Relaxed structures from a DFT study of these cases:
- an O vacancy with added H and F near the interface of amorphous HfO2 on amorphous In3GaZn2O8
- an O vacancy near the interface of amorphous HfO2 on amorphous In3GaZn2O8

They can include metastable forms and reference structures, such as a clean host or a free molecule. Learned potentials proposed many of the starting structures, and made any amorphous part.

A periodic cell (FGa10HHf40In30O159Zn20), relaxed in r2SCAN:
261
Lattice="11 0 0 0 11 0 0 0 26.6804" pbc="T T T"
O 4.338 5.745 0.309
In 1.716 9.261 0.26
O 5.069 0.006 0.5
Ga 0.825 4.092 0.738
O 3.469 8.267 0.715
O 10.494 5.401 0.892
In 9.612 1.837 0.953
Zn 5.079 1.873 1.079
O 0.389 7.797 1.117
O 7.002 5.301 1.414
Zn 6.897 7.395 1.406
O 7.401 9.665 1.465
O 8.842 7.347 1.563
In 9.606 9.391 1.79
O 0.58 2.621 1.907
O 0.7 10.22 1.901
In 1.876 0.962 1.996
O 1.935 5.063 1.967
In 4.863 9.513 1.959
In 3.659 6.506 2.101
Zn 7.221 0.411 2.308
In 8.88 5.268 2.334
O 3.575 2.162 2.409
Ga 0.731 6.469 2.393
O 9.23 0.404 2.478
O 6.431 2.272 2.512
Zn 5.936 4.116 2.456
O 5.386 7.61 2.741
O 9.14 3.2 2.758
O 3.132 10.417 2.929
Zn 3.033 3.803 3.281
O 2.116 7.348 3.278
O 4.605 5.023 3.454
O 5.787 10.707 3.546
O 10.505 5.932 3.649
In 1.539 9.255 3.703
Zn 4.25 0.863 3.831
O 10.267 9.09 3.881
Zn 7.756 2.443 3.98
In 0.004 3.388 3.974
O 0.704 1.275 4.249
O 7.891 5.618 4.232
In 9.954 0.127 4.519
In 5.787 6.587 4.65
In 9.249 7.377 4.675
O 1.865 3.961 4.774
O 7.296 8.11 4.831
O 8.016 0.697 4.95
In 6.654 9.946 5.332
O 3.52 1.36 5.487
O 9.813 3.682 5.629
O 3.856 6.93 5.643
O 7.072 3.101 5.693
O 1.868 9.303 5.753
Ga 8.099 4.664 5.864
In 1.562 1.161 6.222
In 2.635 5.284 6.194
O 4.757 9.726 6.321
O 6.336 5.54 6.364
O 10.688 0.036 6.51
Ga 3.379 8.477 6.519
O 9.914 7.939 6.551
Ga 4.282 0.428 6.907
Zn 5.519 3.595 6.859
In 7.636 1.418 6.99
Zn 0.347 9.158 6.98
O 7.483 10.341 7.209
O 5.58 1.583 7.44
O 3.845 4.245 7.474
O 8.843 5.323 7.451
O 1.062 5.554 7.47
In 10.63 3.997 7.639
O 2.754 0.305 7.894
O 0.898 2.274 7.906
Ga 9.165 7.066 7.952
O 9.118 2.334 8.059
Zn 6.386 6.106 8.174
O 2.889 8.08 8.253
In 10.349 0.567 8.551
O 6.365 4.098 8.762
O 7.563 7.58 8.762
O 0.549 9.75 8.848
Zn 1.521 6.707 9.001
In 7.065 9.717 9.135
Zn 2.195 1.921 9.333
O 10.448 7.033 9.276
Zn 5.446 1.309 9.481
In 4.349 4.474 9.516
In 2.696 9.781 9.519
O 4.984 10.367 9.616
O 7.325 1.125 9.662
In 8.075 3.415 9.666
O 9.108 10.031 9.743
O 10.112 4.285 9.752
O 5.319 6.427 9.844
O 4.03 2.476 9.91
Ga 10.561 8.795 10.24
O 2.714 5.607 10.288
O 10.512 1.201 10.481
O 2.366 0.45 10.722
O 1.396 7.975 10.688
Ga 9.841 5.916 10.785
In 7.051 7.075 11.04
In 3.81 7.175 11.139
O 1.731 2.963 11.207
O 8.037 5.263 11.172
O 6.682 9.108 11.214
In 8.588 0.606 11.26
O 9.21 7.663 11.327
In 10.679 3.053 11.509
O 8.577 2.738 11.593
O 3.566 9.133 11.629
Ga 5.168 10.138 11.612
Zn 0.816 0.38 11.838
In 3.571 1.908 11.961
O 10.887 9.673 12.045
O 5.436 0.923 12.193
In 2.129 4.751 12.188
O 10.942 5.235 12.156
O 4.147 4.025 12.292
O 5.41 6.758 12.587
In 1.383 8.312 12.771
Zn 8.025 4.072 12.883
O 10.762 1.499 13.081
In 9.185 8.826 13.075
O 8.223 10.749 13.096
O 2.623 6.563 13.246
Ga 5.132 5.091 13.381
O 2.548 0.951 13.569
H 6.566 4.498 13.738
O 5.229 9.945 13.662
F 7.332 2.289 13.772
O 10.729 7.49 13.854
O 1.207 3.881 13.983
O 7.731 7.759 14.01
Zn 5.885 8.145 13.957
Hf 6.364 0.604 14.285
O 9.166 4.624 14.338
Hf 10.981 5.565 14.34
Zn 3.38 10.333 14.317
Zn 9.603 0.695 14.547
Hf 1.045 1.961 14.665
O 2.22 8.738 14.688
O 4.427 5.268 15.107
O 5.114 2.098 15.26
O 0.354 10.895 15.348
Hf 3.139 6.992 15.366
O 8.011 0.319 15.519
Zn 8.354 6.766 15.452
O 10.26 2.398 15.588
O 4.902 7.99 15.648
O 1.501 5.884 15.817
Hf 5.656 3.954 16.243
O 7.08 5.451 16.221
O 10.003 5.957 16.202
O 5.723 10.809 16.186
O 2.23 2.149 16.276
O 3.044 10.621 16.276
Hf 9.162 3.886 16.363
O 7.394 2.819 16.486
Hf 1.26 9.743 16.651
Hf 4.178 1.145 16.852
O 7.631 7.933 17.029
Hf 5.787 8.969 17.177
O 2.498 7.789 17.31
Hf 7.744 0.942 17.373
O 4.123 3.398 17.377
O 10.77 8.267 17.377
O 0.099 4.091 17.539
Hf 0.618 6.369 17.62
O 9.461 10.695 17.71
Hf 1.986 3.266 17.892
O 8.657 4.713 18.175
Hf 7.137 6.077 18.181
O 5.847 1.307 18.319
O 9.205 2.085 18.291
Hf 9.031 8.824 18.335
O 5.928 4.537 18.432
O 5.322 7.378 18.408
O 4.457 9.874 18.521
O 7.178 10.043 18.508
O 1.229 10.667 18.485
O 3.285 1.759 18.709
O 2.114 5.167 18.718
O 0.846 2.152 19.173
Hf 10.447 0.579 19.264
Hf 3.56 8.121 19.319
Hf 5.112 2.961 19.421
Hf 10.031 3.691 19.407
O 10.656 5.885 19.492
O 8.309 7.2 19.472
O 1.47 7.722 19.765
O 9.968 9.462 20.028
Hf 5.852 10.674 20.039
Hf 2.446 0.645 20.144
O 6.751 2.652 20.466
Hf 1.498 5.775 20.622
O 3.628 6.566 20.622
O 4.516 1.061 20.748
O 9.774 1.966 20.738
O 8.665 4.54 20.677
O 2.705 9.693 20.737
O 5.08 9.043 20.936
O 0.592 0.18 21.042
O 4.248 3.773 21.076
O 0.427 4.017 21.057
Hf 9.271 6.366 21.107
Hf 0.671 9.06 21.201
O 7.324 10.71 21.35
O 2.275 1.949 21.732
O 0.069 6.991 21.886
Hf 7.496 3.543 22.011
Hf 0.275 2.171 22.093
O 8.024 7.636 22.081
Hf 4.351 5.54 22.238
O 6.375 5.252 22.308
O 2.231 5.657 22.525
Hf 4.134 2.17 22.641
Hf 3.878 9.153 22.593
Hf 8.192 9.558 22.638
O 1.937 8.577 22.833
O 10.2 9.404 22.809
O 4.161 0.054 23.111
O 8.8 5.341 23.061
O 6.184 2.39 23.231
O 8.91 2.618 23.285
O 4.776 7.39 23.274
O 4.016 4.059 23.604
O 0.584 0.688 23.734
O 0.433 3.271 23.824
Hf 7.236 6.619 23.782
Hf 1.323 6.878 23.822
O 7.248 8.68 24.235
O 8.598 10.937 24.237
Hf 9.713 4.213 24.542
O 3.21 1.86 24.557
Hf 7.514 1.722 24.67
Hf 10.486 10.259 24.693
O 6.116 0.213 24.905
O 10.902 5.92 24.891
O 3.73 9.214 24.856
O 5.736 5.791 24.963
O 2.788 6.307 25.035
O 0.565 8.511 25.242
Hf 4.112 0.137 25.259
Hf 1.161 1.9 25.274
O 8.026 3.53 25.482
O 8.38 6.303 25.465
Hf 3.85 4.31 25.583
Hf 4.468 7.39 25.587
Hf 7.261 9.912 26.069
O 10.833 0.571 26.21
O 10.582 3.127 26.197
O 9.266 9.165 26.209
O 5.284 3.147 26.343
O 2.157 3.521 26.277
Zn 6.739 4.705 26.29
Hf 10.009 7.128 26.346
O 2.378 0.326 26.507
O 6.041 8.286 26.532
O 7.92 0.976 26.625

A periodic cell (FGa10HHf40In30O159Zn20), relaxed in r2SCAN:
261
Lattice="11 0 0 0 11 0 0 0 26.6804" pbc="T T T"
O 4.348 5.732 0.323
In 1.725 9.242 0.256
O 5.055 0.007 0.513
Ga 0.842 4.077 0.737
O 3.476 8.255 0.725
O 10.51 5.387 0.904
In 9.629 1.827 0.954
Zn 5.072 1.875 1.076
O 0.408 7.78 1.121
O 7.006 5.302 1.428
Zn 6.912 7.392 1.411
O 7.416 9.647 1.47
O 8.859 7.342 1.575
In 9.619 9.391 1.793
O 0.59 2.605 1.909
O 0.709 10.207 1.902
In 1.888 0.947 1.979
O 1.946 5.052 1.967
In 4.867 9.508 1.958
In 3.662 6.504 2.104
Zn 7.224 0.416 2.259
In 8.889 5.267 2.336
O 3.575 2.155 2.409
Ga 0.74 6.454 2.399
O 9.236 0.404 2.485
O 6.432 2.278 2.498
Zn 5.93 4.121 2.464
O 5.392 7.609 2.747
O 9.149 3.2 2.759
O 3.134 10.408 2.939
Zn 3.03 3.794 3.276
O 2.121 7.331 3.301
O 4.599 5.024 3.468
O 5.796 10.716 3.533
O 10.514 5.929 3.659
In 1.546 9.245 3.713
Zn 4.251 0.857 3.829
O 10.277 9.098 3.887
Zn 7.757 2.424 3.956
In 10.992 3.385 3.974
O 7.904 5.641 4.227
O 0.693 1.288 4.271
In 9.957 0.127 4.536
In 5.787 6.606 4.642
In 9.253 7.388 4.668
O 1.851 3.962 4.763
O 7.299 8.122 4.86
O 8.023 0.709 4.956
In 6.653 9.968 5.323
O 3.517 1.373 5.477
O 9.822 3.71 5.645
O 7.082 3.112 5.659
O 3.86 6.954 5.664
Ga 8.11 4.674 5.846
O 1.862 9.303 5.768
In 2.594 5.329 6.139
In 1.557 1.217 6.236
O 6.323 5.532 6.33
O 4.756 9.748 6.333
O 10.688 0.071 6.543
O 9.926 7.972 6.539
Ga 3.378 8.498 6.537
Zn 5.507 3.606 6.77
Ga 4.277 0.455 6.905
In 7.63 1.458 6.989
Zn 0.344 9.201 7.002
O 7.477 10.385 7.198
O 5.566 1.622 7.438
O 3.798 4.2 7.358
O 8.822 5.365 7.442
O 1.071 5.578 7.484
In 10.612 4.032 7.661
O 2.745 0.363 7.892
O 0.881 2.314 7.929
Ga 9.148 7.115 7.928
O 9.1 2.371 8.077
Zn 6.423 6.125 8.124
O 2.874 8.112 8.279
In 10.335 0.608 8.586
O 6.35 4.114 8.701
O 7.54 7.64 8.713
O 0.541 9.776 8.89
Zn 1.479 6.749 9
In 7.042 9.784 9.112
In 4.328 4.54 9.336
O 10.414 7.071 9.265
Zn 2.144 2.035 9.381
Zn 5.408 1.399 9.482
In 2.691 9.857 9.491
O 4.952 10.45 9.581
O 7.288 1.179 9.662
In 8.054 3.468 9.683
O 5.268 6.473 9.742
O 9.086 10.077 9.745
O 10.128 4.294 9.77
O 4.017 2.597 9.993
O 2.737 5.569 10.293
Ga 10.521 8.819 10.26
O 10.447 1.249 10.529
O 2.295 0.505 10.706
O 1.351 7.903 10.726
Ga 9.806 5.941 10.76
In 7.013 7.114 10.941
O 8.008 5.32 11.017
In 3.757 7.22 11.064
O 1.667 2.994 11.235
O 6.639 9.134 11.151
In 8.52 0.663 11.271
O 9.176 7.697 11.324
O 3.522 9.182 11.549
In 10.598 3.084 11.605
Ga 5.137 10.153 11.568
O 8.496 2.812 11.651
Zn 0.751 0.398 11.856
In 3.502 1.839 11.958
O 10.858 9.676 12.068
O 5.403 0.92 12.167
In 2.02 4.815 12.15
O 10.865 5.269 12.178
O 5.358 6.8 12.479
O 3.95 3.884 12.779
In 1.327 8.307 12.799
Zn 7.756 4.126 12.947
O 10.747 1.511 13.143
In 9.131 8.805 13.099
O 8.139 10.716 13.055
O 2.571 6.579 13.227
Ga 5.533 5.117 13.287
O 2.502 0.93 13.575
O 5.194 9.917 13.631
H 3.692 3.831 13.72
F 7.295 2.261 13.826
O 10.678 7.489 13.894
Zn 5.844 8.118 13.92
O 1.152 3.889 13.974
O 7.686 7.711 14.037
Hf 6.403 0.505 14.251
Zn 3.374 10.34 14.336
O 9.089 4.59 14.367
Hf 10.901 5.553 14.368
Zn 9.649 0.703 14.611
Hf 1.076 1.968 14.723
O 2.224 8.741 14.692
O 4.463 5.264 14.954
O 5.059 1.969 15.125
Hf 3.139 6.943 15.306
O 0.41 10.931 15.392
O 8.059 0.232 15.497
Zn 8.249 6.694 15.512
O 4.878 7.976 15.622
O 10.306 2.398 15.652
O 1.476 5.88 15.811
Hf 5.724 3.821 15.858
O 2.402 2.377 16.229
O 9.959 5.921 16.245
O 5.781 10.793 16.191
O 6.994 5.342 16.336
O 3.055 10.701 16.286
Hf 9.146 3.852 16.41
O 7.401 2.727 16.451
Hf 1.308 9.708 16.657
Hf 4.275 1.152 16.874
O 7.612 7.896 17.033
Hf 5.788 8.921 17.168
O 2.485 7.794 17.28
Hf 7.761 0.865 17.363
O 4.631 3.439 17.39
O 10.773 8.254 17.364
O 0.086 4.074 17.576
Hf 0.623 6.383 17.631
O 9.473 10.644 17.706
Hf 1.957 3.293 17.922
O 8.592 4.616 18.225
O 9.208 2.032 18.292
Hf 7.056 5.999 18.317
Hf 9.02 8.77 18.33
O 5.901 1.246 18.354
O 5.274 7.365 18.378
O 4.46 9.879 18.504
O 7.193 9.985 18.508
O 1.265 10.64 18.475
O 3.333 1.873 18.678
O 2.151 5.162 18.702
O 0.859 2.104 19.135
Hf 10.458 0.529 19.258
O 5.962 4.806 19.337
Hf 3.563 8.119 19.325
Hf 10.017 3.644 19.429
Hf 5.232 2.98 19.476
O 10.655 5.857 19.491
O 8.302 7.154 19.482
O 1.465 7.7 19.736
O 9.984 9.426 20.014
Hf 5.875 10.668 20.031
Hf 2.481 0.646 20.089
O 6.819 2.447 20.531
Hf 1.504 5.762 20.631
O 3.606 6.554 20.628
O 4.503 1.018 20.73
O 9.808 1.919 20.737
O 8.709 4.483 20.741
O 2.708 9.681 20.722
O 5.074 9.012 20.902
O 0.624 0.153 21.017
O 0.478 3.973 21.025
O 4.261 3.674 21.141
Hf 9.279 6.334 21.125
Hf 0.689 9.046 21.19
O 7.33 10.645 21.361
O 2.288 1.901 21.713
O 0.085 6.96 21.881
Hf 7.487 3.485 22.02
Hf 0.309 2.133 22.086
O 8.028 7.606 22.089
Hf 4.381 5.488 22.201
O 6.396 5.2 22.38
O 2.248 5.625 22.527
Hf 3.895 9.119 22.575
Hf 4.141 2.133 22.651
Hf 8.203 9.523 22.655
O 1.953 8.546 22.819
O 10.215 9.387 22.804
O 4.192 0.014 23.112
O 8.84 5.348 23.085
O 6.178 2.353 23.268
O 8.889 2.601 23.299
O 4.78 7.354 23.268
O 4.026 4.047 23.617
O 0.599 0.663 23.728
O 0.431 3.243 23.814
Hf 7.255 6.583 23.799
Hf 1.346 6.851 23.822
O 7.263 8.645 24.255
O 8.605 10.913 24.254
Hf 9.721 4.196 24.548
O 3.208 1.822 24.552
Hf 7.515 1.703 24.694
Hf 10.5 10.239 24.69
O 6.128 0.179 24.926
O 10.926 5.897 24.902
O 3.73 9.187 24.859
O 5.755 5.785 24.994
O 2.798 6.29 25.051
O 0.579 8.492 25.238
Hf 4.121 0.106 25.257
Hf 1.171 1.883 25.27
O 8.048 3.505 25.512
O 8.4 6.271 25.491
Hf 3.865 4.304 25.588
Hf 4.481 7.372 25.587
Hf 7.282 9.881 26.07
O 10.838 0.559 26.204
O 10.604 3.115 26.2
O 9.288 9.145 26.215
O 5.302 3.133 26.334
O 2.175 3.497 26.278
Zn 6.758 4.687 26.307
Hf 10.031 7.109 26.351
O 2.38 0.304 26.505
O 6.04 8.284 26.549
O 7.925 0.953 26.652

A periodic cell (FGa10HHf40In30O159Zn20), relaxed in r2SCAN:
261
Lattice="11 0 0 0 11 0 0 0 26.6804" pbc="T T T"
O 4.35 5.731 0.322
In 1.724 9.248 0.268
O 5.067 10.996 0.509
Ga 0.838 4.076 0.738
O 3.475 8.254 0.721
O 10.504 5.383 0.901
In 9.626 1.827 0.958
Zn 5.076 1.865 1.074
O 0.407 7.775 1.12
O 7.004 5.295 1.431
Zn 6.911 7.393 1.424
O 7.422 9.646 1.476
O 8.858 7.335 1.584
In 9.623 9.381 1.801
O 0.582 2.607 1.91
O 0.71 10.196 1.915
In 1.873 0.944 2.007
O 1.943 5.042 1.975
In 4.858 9.5 1.96
In 3.663 6.493 2.103
Zn 7.229 0.405 2.288
In 8.886 5.253 2.337
O 3.57 2.151 2.4
Ga 0.74 6.45 2.4
O 9.241 0.394 2.482
O 6.422 2.261 2.516
Zn 5.934 4.107 2.464
O 5.385 7.6 2.749
O 9.139 3.186 2.766
O 3.13 10.401 2.948
Zn 3.03 3.784 3.289
O 2.126 7.326 3.291
O 4.6 5.011 3.465
O 5.791 10.698 3.534
O 10.519 5.905 3.656
In 1.555 9.231 3.739
Zn 4.264 0.862 3.813
O 10.283 9.079 3.897
Zn 7.748 2.419 3.981
In 10.994 3.392 3.974
O 7.907 5.606 4.236
O 0.69 1.277 4.255
In 9.952 0.116 4.53
In 5.784 6.577 4.646
In 9.251 7.361 4.668
O 1.863 3.924 4.79
O 7.295 8.093 4.824
O 8.015 0.684 4.949
In 6.646 9.931 5.316
O 3.506 1.362 5.454
O 9.82 3.693 5.645
O 7.077 3.076 5.696
O 3.872 6.91 5.694
O 1.86 9.209 5.799
Ga 8.096 4.641 5.864
In 1.548 1.225 6.221
In 2.637 5.263 6.194
O 6.328 5.499 6.332
O 4.745 9.706 6.317
O 10.689 0.052 6.528
O 9.897 7.927 6.547
Ga 3.387 8.445 6.581
Zn 5.498 3.562 6.846
Ga 4.255 0.415 6.865
In 7.624 1.393 7.002
Zn 0.31 9.17 6.983
O 7.488 10.313 7.179
O 5.56 1.551 7.409
O 1.041 5.582 7.433
O 3.824 4.208 7.475
O 8.803 5.307 7.484
In 10.627 4.016 7.645
O 2.721 0.319 7.842
O 0.873 2.295 7.918
Ga 9.131 7.072 7.947
O 9.095 2.333 8.074
Zn 6.381 6.086 8.117
O 2.951 8.075 8.364
In 10.34 0.577 8.58
O 6.335 4.045 8.733
O 7.529 7.598 8.726
O 0.549 9.752 8.86
Zn 1.447 6.706 8.983
In 7.051 9.738 9.113
O 10.418 7.052 9.267
Zn 5.406 1.292 9.445
Zn 2.1 2.015 9.399
In 4.345 4.436 9.529
In 2.662 9.892 9.477
O 7.266 0.98 9.6
In 8.109 3.525 9.606
O 4.895 10.35 9.61
O 5.318 6.396 9.733
O 9.116 10.026 9.738
O 10.163 4.292 9.764
O 3.987 2.441 9.884
O 2.694 5.624 10.219
Ga 10.545 8.803 10.265
O 10.45 1.244 10.517
O 2.303 0.493 10.736
O 1.345 7.925 10.719
Ga 9.841 5.939 10.784
In 3.781 7.314 10.781
O 8.034 5.305 11.005
In 7.016 7.085 10.979
In 8.522 0.614 11.231
O 1.66 2.986 11.21
O 6.626 9.103 11.156
O 9.19 7.68 11.337
O 8.461 2.758 11.54
In 10.595 3.098 11.603
O 3.495 9.137 11.647
Ga 5.12 10.125 11.596
Zn 0.754 0.412 11.851
In 3.56 1.933 11.954
O 4.111 4.06 12.147
In 2.127 4.8 12.121
O 10.871 9.687 12.069
O 5.419 0.901 12.183
O 10.924 5.266 12.168
O 5.263 6.807 12.436
Zn 7.497 3.951 12.737
In 1.394 8.355 12.78
O 8.151 10.692 13.041
O 10.761 1.538 13.135
Ga 5.352 5.038 13.133
In 9.151 8.803 13.098
O 2.22 6.464 13.468
O 2.564 0.976 13.574
O 5.241 9.886 13.648
F 7.436 2.197 13.802
O 1.216 3.883 13.948
O 10.703 7.552 13.92
Zn 5.839 8.036 13.898
H 8.58 5.423 14.008
O 7.711 7.608 13.992
Hf 6.426 0.492 14.233
O 9.09 4.607 14.167
Hf 0.147 5.641 14.346
Zn 3.417 10.365 14.325
Zn 9.653 0.784 14.608
Hf 1.127 2.001 14.692
O 2.269 8.768 14.704
O 4.464 5.299 14.888
O 5.119 2.007 15.083
Hf 3.148 6.944 15.342
O 0.423 10.992 15.409
O 8.085 0.24 15.497
O 10.318 2.52 15.586
Zn 8.337 6.881 15.615
O 4.897 7.983 15.632
Hf 5.735 3.888 15.776
O 1.545 5.827 15.943
O 9.995 5.915 16.126
O 2.416 2.407 16.231
O 5.791 10.832 16.185
O 7.069 5.374 16.293
O 3.08 10.747 16.285
O 7.422 2.771 16.411
Hf 9.15 3.912 16.424
Hf 1.337 9.757 16.639
Hf 4.295 1.234 16.836
O 7.607 7.963 17.049
Hf 5.764 8.975 17.168
Hf 7.763 0.915 17.343
O 4.673 3.485 17.337
O 2.488 7.826 17.3
O 10.753 8.272 17.365
O 0.081 4.126 17.6
Hf 0.648 6.435 17.692
O 9.469 10.687 17.718
Hf 1.953 3.342 17.908
O 8.61 4.673 18.225
O 5.9 1.29 18.331
O 9.226 2.091 18.257
Hf 7.051 6.037 18.3
O 5.277 7.393 18.377
Hf 9.019 8.823 18.36
O 4.457 9.903 18.518
O 7.188 10.028 18.511
O 1.276 10.672 18.464
O 3.348 1.94 18.669
O 2.164 5.187 18.742
O 0.871 2.138 19.121
Hf 10.473 0.571 19.246
O 5.971 4.839 19.321
Hf 3.569 8.142 19.337
Hf 10.024 3.677 19.437
Hf 5.234 3.017 19.453
O 10.655 5.881 19.512
O 8.299 7.178 19.478
O 1.456 7.712 19.727
O 9.99 9.46 20.025
Hf 5.882 10.7 20.035
Hf 2.494 0.677 20.068
O 6.816 2.464 20.514
O 4.501 1.043 20.719
O 9.813 1.941 20.723
O 8.704 4.504 20.741
Hf 1.505 5.778 20.661
O 3.604 6.592 20.657
O 2.708 9.703 20.717
O 5.082 9.04 20.905
O 0.635 0.179 21.004
O 0.477 3.99 21.036
O 4.276 3.699 21.138
Hf 9.274 6.354 21.135
Hf 0.696 9.072 21.196
O 7.33 10.669 21.371
O 2.291 1.924 21.703
O 0.086 6.978 21.89
Hf 7.482 3.494 22.013
Hf 0.313 2.142 22.087
O 8.023 7.626 22.09
Hf 4.386 5.502 22.213
O 6.401 5.213 22.38
O 2.251 5.636 22.546
Hf 4.141 2.148 22.646
Hf 3.902 9.131 22.577
Hf 8.204 9.541 22.661
O 1.958 8.56 22.817
O 10.218 9.405 22.802
O 4.191 0.028 23.107
O 8.845 5.369 23.088
O 6.179 2.361 23.258
O 8.89 2.614 23.288
O 4.796 7.369 23.272
O 4.028 4.054 23.619
O 0.6 0.67 23.729
O 0.435 3.248 23.815
Hf 7.253 6.598 23.804
Hf 1.345 6.87 23.836
O 7.267 8.659 24.26
O 8.611 10.928 24.256
Hf 9.725 4.2 24.543
O 3.209 1.832 24.55
Hf 7.515 1.71 24.69
Hf 10.501 10.246 24.698
O 6.129 0.19 24.922
O 10.924 5.906 24.904
O 3.739 9.195 24.854
O 5.753 5.788 24.992
O 2.799 6.302 25.057
O 0.583 8.501 25.241
Hf 4.122 0.114 25.257
Hf 1.174 1.885 25.275
O 8.047 3.514 25.501
O 8.392 6.28 25.497
Hf 3.867 4.304 25.591
Hf 4.484 7.379 25.59
Hf 7.278 9.892 26.081
O 10.844 0.558 26.21
O 10.6 3.113 26.197
O 9.286 9.148 26.218
O 5.303 3.13 26.336
O 2.172 3.505 26.276
Zn 6.761 4.695 26.305
Hf 10.025 7.11 26.356
O 2.386 0.308 26.509
O 7.926 0.962 26.647
O 6.044 8.283 26.554
